Relaxed structures from a DFT study of MgCp2 adsorbed on α-quartz SiO2(0001) with 9.7 geminal silanols per nm²

They can include metastable forms and reference structures, such as a clean host or a free molecule. Learned potentials proposed many of the starting structures, and made any amorphous part.

A slab (C10H38MgO84Si35), relaxed in r2SCAN+rVV10 with the first 56 atoms held:
168
Lattice="12.8783 0 0 -6.4392 11.153 0 0 0 30" pbc="T T F"
O 4.898 0.035 5
H 0.004 0.703 5.009
O 0.299 1.628 5
H 8.283 2.296 5.009
O 8.578 3.221 5
H 3.683 3.89 5.009
O 3.978 4.815 5
H -0.916 5.483 5.009
O -0.621 6.408 5
H 7.363 7.076 5.009
O 7.658 8.001 5
H 2.764 8.669 5.009
O 3.058 9.595 5
H -1.836 10.263 5.009
H 6.634 0.006 5.192
H 2.035 1.599 5.192
H 10.314 3.192 5.192
H 5.714 4.786 5.192
H 1.115 6.379 5.192
H -3.485 7.972 5.192
H 4.794 9.565 5.192
O 7.541 0.274 5.441
O 2.942 1.867 5.441
O -1.658 3.46 5.441
O 6.621 5.053 5.441
O 2.022 6.647 5.441
O -2.578 8.24 5.441
O 5.701 9.833 5.441
Si 4.106 0.968 6.098
Si -0.493 2.562 6.098
Si 7.786 4.155 6.098
Si 3.187 5.748 6.098
Si -1.413 7.341 6.098
Si 6.866 8.935 6.098
Si 2.267 10.528 6.098
O 9.677 0.513 6.697
O 5.077 2.107 6.697
O 0.478 3.7 6.697
O 8.757 5.293 6.697
O 4.157 6.887 6.697
O -0.442 8.48 6.697
O -5.042 10.073 6.697
O -0.869 1.538 7.291
O 7.41 3.131 7.291
O 2.81 4.724 7.291
O -1.789 6.317 7.291
O 6.49 7.911 7.291
O 1.891 9.504 7.291
O -2.709 11.097 7.291
Si 10.744 0.739 7.89
Si 6.144 2.333 7.89
Si 1.545 3.926 7.89
Si -3.054 5.519 7.89
Si 5.224 7.113 7.89
Si 0.625 8.706 7.89
Si -3.974 10.299 7.89
O 6.616 0.914 8.488
O 2.016 2.506 8.485
O 10.293 4.098 8.484
O 5.701 5.693 8.481
O 1.097 7.286 8.483
O -3.499 8.879 8.483
O 4.776 10.472 8.486
O 10.062 1.573 9.094
O 5.466 3.17 9.095
O 0.869 4.762 9.096
O 9.146 6.354 9.096
O 4.546 7.946 9.097
O -0.053 9.541 9.095
O -4.652 11.132 9.096
Si 1.745 1.473 9.698
Si 10.021 3.067 9.697
Si 5.432 4.665 9.697
Si 0.83 6.257 9.699
Si -3.77 7.849 9.698
Si 4.507 9.441 9.7
Si -0.091 11.035 9.702
O 4.896 0.091 10.379
O 0.289 1.674 10.367
O 8.571 3.274 10.377
O 3.981 4.883 10.374
O -0.621 6.463 10.378
O 7.657 8.061 10.373
O 3.054 9.647 10.377
O 7.491 0.116 10.821
O 2.885 1.71 10.819
O -1.712 3.304 10.814
O 6.575 4.903 10.816
O 1.975 6.501 10.816
O -2.627 8.085 10.817
O 5.65 9.678 10.819
Si 4.186 1.033 11.486
Si -0.415 2.619 11.474
Si 7.867 4.218 11.487
Si 3.273 5.822 11.483
Si -1.33 7.406 11.485
Si 6.95 9.001 11.484
Si 2.35 10.588 11.489
O 9.861 0.527 11.992
O 5.251 2.132 11.99
O 0.662 3.712 11.966
O 8.942 5.308 11.992
O 4.337 6.912 12.007
O -0.262 8.503 11.989
O -4.862 10.1 11.988
O 3.737 0.206 12.801
O -0.861 1.8 12.794
O 7.412 3.393 12.8
O 2.814 4.981 12.786
O -1.779 6.578 12.799
O 6.509 8.169 12.797
O 1.9 9.759 12.802
Si 10.77 0.892 13.286
Si 6.165 2.483 13.284
Si 1.565 4.074 13.262
Si -3.026 5.669 13.285
Si 5.261 7.268 13.294
Si 0.648 8.856 13.284
Si -3.954 10.453 13.284
O 6.909 1.231 13.987
O 2.307 2.829 13.984
O -2.278 4.421 13.996
O 6.008 6.012 13.989
O 1.375 7.6 14
O -3.217 9.201 13.996
O 5.08 10.802 13.997
H 6.5 0.364 14.182
H 1.898 1.961 14.178
H 10.193 3.551 14.191
H -0.332 4.767 14.242
H 5.589 5.162 14.225
H 0.959 6.731 14.167
H -3.625 8.333 14.184
H 4.674 9.936 14.205
H 0.612 0.002 14.31
O 1.566 0.203 14.294
H 8.892 1.598 14.288
O 9.844 1.8 14.283
H 4.286 3.182 14.288
O 5.241 3.37 14.302
O 0.622 4.971 14.259
H 7.976 6.366 14.298
O 8.93 6.563 14.297
O 4.358 8.177 14.307
H -1.229 9.559 14.287
O -0.275 9.755 14.293
H 3.414 7.955 14.369
H 3.258 5.404 15.224
H -0.225 2.426 15.284
C -0.124 2.588 16.348
C 3.12 5.357 16.295
H -1.55 4.263 16.724
H 1.692 7.03 16.683
H 4.465 3.682 16.898
H 1.342 1.02 16.955
C -0.831 3.554 17.108
C 2.297 6.22 17.064
C 0.694 1.839 17.232
C 3.759 4.45 17.178
Mg 1.449 4.056 17.277
C 2.434 5.847 18.424
C 0.486 2.34 18.541
C -0.453 3.397 18.465
C 3.333 4.756 18.494
H -0.82 3.981 19.296
H 1.937 6.314 19.262
H 0.964 1.979 19.44
H 3.64 4.243 19.394

A slab (C10H38MgO84Si35), relaxed in r2SCAN+rVV10 with the first 56 atoms held:
168
Lattice="12.8783 0 0 -6.4392 11.153 0 0 0 30" pbc="T T F"
O 4.898 0.035 5
H 0.004 0.703 5.009
O 0.299 1.628 5
H 8.283 2.296 5.009
O 8.578 3.221 5
H 3.683 3.89 5.009
O 3.978 4.815 5
H -0.916 5.483 5.009
O -0.621 6.408 5
H 7.363 7.076 5.009
O 7.658 8.001 5
H 2.764 8.669 5.009
O 3.058 9.595 5
H -1.836 10.263 5.009
H 6.634 0.006 5.192
H 2.035 1.599 5.192
H 10.314 3.192 5.192
H 5.714 4.786 5.192
H 1.115 6.379 5.192
H -3.485 7.972 5.192
H 4.794 9.565 5.192
O 7.541 0.274 5.441
O 2.942 1.867 5.441
O -1.658 3.46 5.441
O 6.621 5.053 5.441
O 2.022 6.647 5.441
O -2.578 8.24 5.441
O 5.701 9.833 5.441
Si 4.106 0.968 6.098
Si -0.493 2.562 6.098
Si 7.786 4.155 6.098
Si 3.187 5.748 6.098
Si -1.413 7.341 6.098
Si 6.866 8.935 6.098
Si 2.267 10.528 6.098
O 9.677 0.513 6.697
O 5.077 2.107 6.697
O 0.478 3.7 6.697
O 8.757 5.293 6.697
O 4.157 6.887 6.697
O -0.442 8.48 6.697
O -5.042 10.073 6.697
O -0.869 1.538 7.291
O 7.41 3.131 7.291
O 2.81 4.724 7.291
O -1.789 6.317 7.291
O 6.49 7.911 7.291
O 1.891 9.504 7.291
O -2.709 11.097 7.291
Si 10.744 0.739 7.89
Si 6.144 2.333 7.89
Si 1.545 3.926 7.89
Si -3.054 5.519 7.89
Si 5.224 7.113 7.89
Si 0.625 8.706 7.89
Si -3.974 10.299 7.89
O 6.623 0.916 8.486
O 2.03 2.51 8.484
O 10.307 4.097 8.472
O 5.698 5.693 8.488
O 1.097 7.29 8.493
O -3.501 8.878 8.484
O 4.783 10.474 8.486
O 10.044 1.566 9.084
O 5.465 3.164 9.099
O 0.859 4.76 9.089
O 9.145 6.351 9.096
O 4.543 7.945 9.094
O -0.056 9.552 9.094
O -4.641 11.138 9.102
Si 1.759 1.484 9.703
Si 9.997 3.064 9.674
Si 5.409 4.66 9.697
Si 0.816 6.251 9.7
Si -3.776 7.847 9.697
Si 4.499 9.439 9.693
Si -0.084 11.046 9.707
O 8.532 3.299 10.307
O 3.946 4.863 10.348
O 4.923 0.14 10.411
O 0.299 1.706 10.36
O -0.647 6.458 10.354
O 7.646 8.063 10.362
O 3.043 9.643 10.358
O 7.505 0.125 10.823
O 2.895 1.725 10.829
O -1.769 3.271 10.824
O 6.532 4.894 10.839
O 1.949 6.479 10.832
O -2.643 8.083 10.826
O 5.631 9.67 10.824
Si 4.182 1.05 11.528
Si -0.438 2.634 11.461
Si 7.851 4.207 11.458
Si 3.243 5.774 11.487
Si -1.344 7.387 11.479
Si 6.923 8.976 11.483
Si 2.354 10.577 11.484
O 0.563 3.801 11.938
O 9.881 0.5 11.993
O 8.92 5.301 11.97
O 4.317 6.855 12.009
O -0.264 8.471 11.984
O -4.907 10.079 12.02
O 5.208 2.137 12.134
O 3.702 0.151 12.783
O -0.832 1.778 12.781
O 7.46 3.328 12.751
O 2.793 4.913 12.776
O -1.791 6.544 12.784
O 6.485 8.122 12.779
O 1.905 9.729 12.784
Si 1.509 4.048 13.236
Si 10.812 0.854 13.272
Si 6.247 2.443 13.347
Si -3.042 5.638 13.265
Si 5.242 7.218 13.289
Si 0.664 8.813 13.268
Si -3.946 10.368 13.285
O 2.143 2.703 13.845
O 6.992 1.147 13.966
O -2.303 4.381 13.966
O 6.012 5.989 14.001
O 1.41 7.561 13.967
O -3.163 9.119 13.951
O 5.134 10.747 13.955
H 1.652 1.921 14.129
H 6.564 0.296 14.187
H 10.169 3.516 14.169
H 0.999 6.696 14.171
H -3.579 8.262 14.186
H 4.712 9.888 14.166
H 8.945 1.509 14.315
O 9.896 1.722 14.312
H -0.317 4.768 14.301
O 0.64 4.947 14.296
H 5.633 5.129 14.272
H 7.971 6.341 14.307
O 8.927 6.533 14.29
H 3.379 7.944 14.296
O 4.333 8.136 14.292
H -1.213 9.51 14.267
O -0.258 9.697 14.293
H -5.834 10.953 14.335
O -4.876 11.144 14.417
O 5.527 3.376 14.477
H 4.027 1.096 14.853
H 4.97 2.936 15.139
H 6.971 8.628 15.37
C 3.944 1.062 15.928
H 2.473 2.692 16.358
C 7.18 9 16.363
H -1.129 10.541 16.504
C 3.091 1.884 16.719
H 5.605 10.556 16.652
C 4.589 0.139 16.793
Mg -4.205 10.823 16.757
H -3.967 7.75 17.003
C 6.462 10.021 17.035
C -4.675 8.537 17.224
C 4.145 0.4 18.108
C 3.227 1.47 18.064
C -5.844 10.172 18.324
C -4.775 9.256 18.441
H 2.714 1.9 18.911
H -1.99 11.016 18.994
H -6.174 10.863 19.086
H -4.136 9.133 19.303

A slab (C10H38MgO84Si35), relaxed in r2SCAN+rVV10 with the first 56 atoms held:
168
Lattice="12.8783 0 0 -6.4392 11.153 0 0 0 30" pbc="T T F"
O 4.898 0.035 5
H 0.004 0.703 5.009
O 0.299 1.628 5
H 8.283 2.296 5.009
O 8.578 3.221 5
H 3.683 3.89 5.009
O 3.978 4.815 5
H -0.916 5.483 5.009
O -0.621 6.408 5
H 7.363 7.076 5.009
O 7.658 8.001 5
H 2.764 8.669 5.009
O 3.058 9.595 5
H -1.836 10.263 5.009
H 6.634 0.006 5.192
H 2.035 1.599 5.192
H 10.314 3.192 5.192
H 5.714 4.786 5.192
H 1.115 6.379 5.192
H -3.485 7.972 5.192
H 4.794 9.565 5.192
O 7.541 0.274 5.441
O 2.942 1.867 5.441
O -1.658 3.46 5.441
O 6.621 5.053 5.441
O 2.022 6.647 5.441
O -2.578 8.24 5.441
O 5.701 9.833 5.441
Si 4.106 0.968 6.098
Si -0.493 2.562 6.098
Si 7.786 4.155 6.098
Si 3.187 5.748 6.098
Si -1.413 7.341 6.098
Si 6.866 8.935 6.098
Si 2.267 10.528 6.098
O 9.677 0.513 6.697
O 5.077 2.107 6.697
O 0.478 3.7 6.697
O 8.757 5.293 6.697
O 4.157 6.887 6.697
O -0.442 8.48 6.697
O -5.042 10.073 6.697
O -0.869 1.538 7.291
O 7.41 3.131 7.291
O 2.81 4.724 7.291
O -1.789 6.317 7.291
O 6.49 7.911 7.291
O 1.891 9.504 7.291
O -2.709 11.097 7.291
Si 10.744 0.739 7.89
Si 6.144 2.333 7.89
Si 1.545 3.926 7.89
Si -3.054 5.519 7.89
Si 5.224 7.113 7.89
Si 0.625 8.706 7.89
Si -3.974 10.299 7.89
O 6.617 0.914 8.486
O 2.017 2.506 8.485
O 10.296 4.098 8.483
O 5.694 5.694 8.489
O 1.097 7.287 8.487
O -3.497 8.877 8.476
O 4.776 10.473 8.487
O 10.065 1.573 9.096
O 5.466 3.168 9.096
O 0.867 4.761 9.095
O 9.144 6.352 9.094
O 4.545 7.949 9.095
O -0.052 9.544 9.095
O -4.65 11.132 9.097
Si 1.75 1.474 9.7
Si 10.026 3.068 9.698
Si 5.426 4.661 9.703
Si 0.828 6.254 9.7
Si -3.772 7.849 9.69
Si 4.506 9.442 9.702
Si -0.088 11.037 9.703
O 4.902 0.096 10.386
O 0.296 1.68 10.373
O 8.575 3.277 10.376
O 3.973 4.863 10.38
O -0.626 6.46 10.374
O 7.652 8.065 10.357
O 3.058 9.651 10.386
O 7.497 0.124 10.819
O 2.893 1.713 10.818
O -1.708 3.306 10.814
O 6.57 4.898 10.821
O 1.972 6.491 10.818
O -2.634 8.085 10.812
O 5.649 9.681 10.821
Si 4.19 1.038 11.492
Si -0.408 2.627 11.479
Si 7.869 4.217 11.487
Si 3.266 5.806 11.488
Si -1.335 7.406 11.477
Si 6.955 9.002 11.474
Si 2.349 10.593 11.495
O 9.858 0.528 12.011
O 5.253 2.137 12.003
O 0.664 3.723 11.976
O 8.937 5.314 11.99
O 4.343 6.896 11.99
O -0.268 8.507 11.972
O -4.857 10.098 11.98
O 3.736 0.209 12.803
O -0.857 1.807 12.797
O 7.422 3.389 12.801
O 2.811 4.986 12.804
O -1.783 6.585 12.796
O 6.519 8.159 12.783
O 1.886 9.761 12.802
Si 10.778 0.9 13.294
Si 6.17 2.491 13.295
Si 1.561 4.074 13.282
Si -3.03 5.675 13.282
Si 5.263 7.268 13.272
Si 0.63 8.855 13.276
Si -3.954 10.454 13.281
O 6.9 1.236 14.006
O 2.297 2.825 13.994
O -2.283 4.429 13.994
O 5.986 6.029 14.017
O 1.366 7.6 13.983
O -3.21 9.201 13.988
O 5.088 10.807 14.004
H 6.483 0.378 14.211
H 1.885 1.963 14.195
H 10.191 3.559 14.189
H 5.585 5.155 14.203
H 0.953 6.733 14.172
H -3.619 8.333 14.178
H 4.689 9.927 14.169
O 1.554 0.185 14.291
O 9.871 1.81 14.305
H 4.315 3.211 14.347
O 5.265 3.411 14.301
H -0.334 4.772 14.256
O 0.62 4.97 14.278
H 7.97 6.374 14.284
O 8.924 6.57 14.293
H 3.395 8.011 14.266
O 4.348 8.206 14.254
H -1.259 9.554 14.257
O -0.303 9.742 14.284
H -5.841 11.147 14.273
H 8.926 1.586 14.366
H 3.152 5.829 15.306
H 2.444 10.049 15.325
C 3.207 5.912 16.382
C 2.495 9.962 16.401
H 5.369 6.327 16.746
H 4.648 10.357 16.831
H 1.103 5.525 17.002
H 0.377 9.546 16.956
C 4.377 6.168 17.143
C 3.657 10.133 17.196
C 2.122 5.75 17.28
C 1.4 9.705 17.265
Mg 2.907 7.94 17.494
C 4.013 6.162 18.512
C 2.621 5.905 18.597
C 1.886 9.718 18.596
C 3.279 9.982 18.553
H 4.681 6.319 19.346
H 3.936 10.062 19.407
H 2.043 5.833 19.506
H 1.297 9.561 19.487

A slab (C10H38MgO84Si35), relaxed in r2SCAN+rVV10 with the first 56 atoms held:
168
Lattice="12.8783 0 0 -6.4392 11.153 0 0 0 30" pbc="T T F"
O 4.898 0.035 5
H 0.004 0.703 5.009
O 0.299 1.628 5
H 8.283 2.296 5.009
O 8.578 3.221 5
H 3.683 3.89 5.009
O 3.978 4.815 5
H -0.916 5.483 5.009
O -0.621 6.408 5
H 7.363 7.076 5.009
O 7.658 8.001 5
H 2.764 8.669 5.009
O 3.058 9.595 5
H -1.836 10.263 5.009
H 6.634 0.006 5.192
H 2.035 1.599 5.192
H 10.314 3.192 5.192
H 5.714 4.786 5.192
H 1.115 6.379 5.192
H -3.485 7.972 5.192
H 4.794 9.565 5.192
O 7.541 0.274 5.441
O 2.942 1.867 5.441
O -1.658 3.46 5.441
O 6.621 5.053 5.441
O 2.022 6.647 5.441
O -2.578 8.24 5.441
O 5.701 9.833 5.441
Si 4.106 0.968 6.098
Si -0.493 2.562 6.098
Si 7.786 4.155 6.098
Si 3.187 5.748 6.098
Si -1.413 7.341 6.098
Si 6.866 8.935 6.098
Si 2.267 10.528 6.098
O 9.677 0.513 6.697
O 5.077 2.107 6.697
O 0.478 3.7 6.697
O 8.757 5.293 6.697
O 4.157 6.887 6.697
O -0.442 8.48 6.697
O -5.042 10.073 6.697
O -0.869 1.538 7.291
O 7.41 3.131 7.291
O 2.81 4.724 7.291
O -1.789 6.317 7.291
O 6.49 7.911 7.291
O 1.891 9.504 7.291
O -2.709 11.097 7.291
Si 10.744 0.739 7.89
Si 6.144 2.333 7.89
Si 1.545 3.926 7.89
Si -3.054 5.519 7.89
Si 5.224 7.113 7.89
Si 0.625 8.706 7.89
Si -3.974 10.299 7.89
O 6.617 0.913 8.482
O 2.016 2.506 8.487
O 10.295 4.097 8.482
O 5.697 5.692 8.483
O 1.098 7.288 8.488
O -3.502 8.877 8.481
O 4.779 10.473 8.485
O 10.061 1.572 9.094
O 5.468 3.168 9.097
O 0.866 4.763 9.094
O 9.147 6.353 9.096
O 4.549 7.948 9.097
O -0.054 9.543 9.095
O -4.65 11.132 9.097
Si 1.747 1.473 9.7
Si 10.021 3.067 9.695
Si 5.429 4.663 9.699
Si 0.83 6.255 9.701
Si -3.771 7.848 9.697
Si 4.513 9.443 9.7
Si -0.09 11.037 9.699
O 4.901 0.099 10.382
O 0.289 1.671 10.368
O 8.571 3.278 10.373
O 3.977 4.871 10.375
O -0.621 6.463 10.38
O 7.656 8.054 10.374
O 3.062 9.651 10.379
O 7.497 0.124 10.812
O 2.887 1.711 10.821
O -1.713 3.301 10.813
O 6.572 4.903 10.817
O 1.974 6.491 10.82
O -2.626 8.089 10.813
O 5.658 9.681 10.816
Si 4.188 1.038 11.491
Si -0.414 2.62 11.473
Si 7.868 4.221 11.484
Si 3.27 5.807 11.488
Si -1.33 7.409 11.483
Si 6.954 8.998 11.484
Si 2.354 10.598 11.482
O 9.864 0.539 11.987
O 5.248 2.14 12
O 0.662 3.716 11.96
O 8.942 5.314 11.986
O 4.337 6.898 12.004
O -0.261 8.508 11.985
O -4.849 10.086 11.989
O 3.741 0.205 12.802
O -0.856 1.804 12.797
O 7.42 3.393 12.797
O 2.814 4.968 12.793
O -1.782 6.584 12.799
O 6.499 8.172 12.796
O 1.901 9.775 12.798
Si 10.773 0.897 13.282
Si 6.169 2.492 13.29
Si 1.56 4.061 13.265
Si -3.033 5.677 13.283
Si 5.253 7.268 13.291
Si 0.656 8.86 13.274
Si -3.941 10.443 13.286
O 6.913 1.234 13.986
O 2.284 2.809 13.984
O -2.286 4.427 13.991
O 5.999 6.028 14.01
O 1.409 7.601 13.962
O -3.192 9.198 13.996
O 5.072 10.801 13.996
H 0.991 6.737 14.15
H 6.5 0.37 14.182
H 1.878 1.935 14.159
H 10.183 3.558 14.177
H -0.333 4.771 14.246
H 5.587 5.173 14.245
H -3.602 8.337 14.213
H 4.666 9.929 14.176
O 1.564 0.183 14.292
H 8.894 1.601 14.283
O 9.848 1.796 14.289
O 5.267 3.392 14.313
O 0.623 4.96 14.263
H 7.969 6.373 14.302
O 8.922 6.572 14.29
H 3.371 7.982 14.274
O 4.325 8.18 14.286
H -1.216 9.542 14.312
O -0.262 9.744 14.299
H -5.828 11.136 14.283
H 4.317 3.193 14.353
H 3.163 5.677 15.254
H -1.027 7.008 15.345
C 3.067 5.606 16.328
C -0.895 6.92 16.413
H 2.342 3.517 16.628
H -1.627 4.855 16.831
H 3.739 7.619 17.014
H -0.104 8.927 16.978
C 2.636 4.465 17.054
C -1.22 5.786 17.2
C 3.368 6.634 17.257
C -0.421 7.939 17.279
Mg 1.08 6.155 17.411
C 2.674 4.79 18.433
C -0.951 6.106 18.554
C 3.123 6.128 18.558
C -0.458 7.434 18.603
H 2.41 4.131 19.246
H -1.1 5.453 19.401
H 3.26 6.668 19.483
H -0.163 7.969 19.493
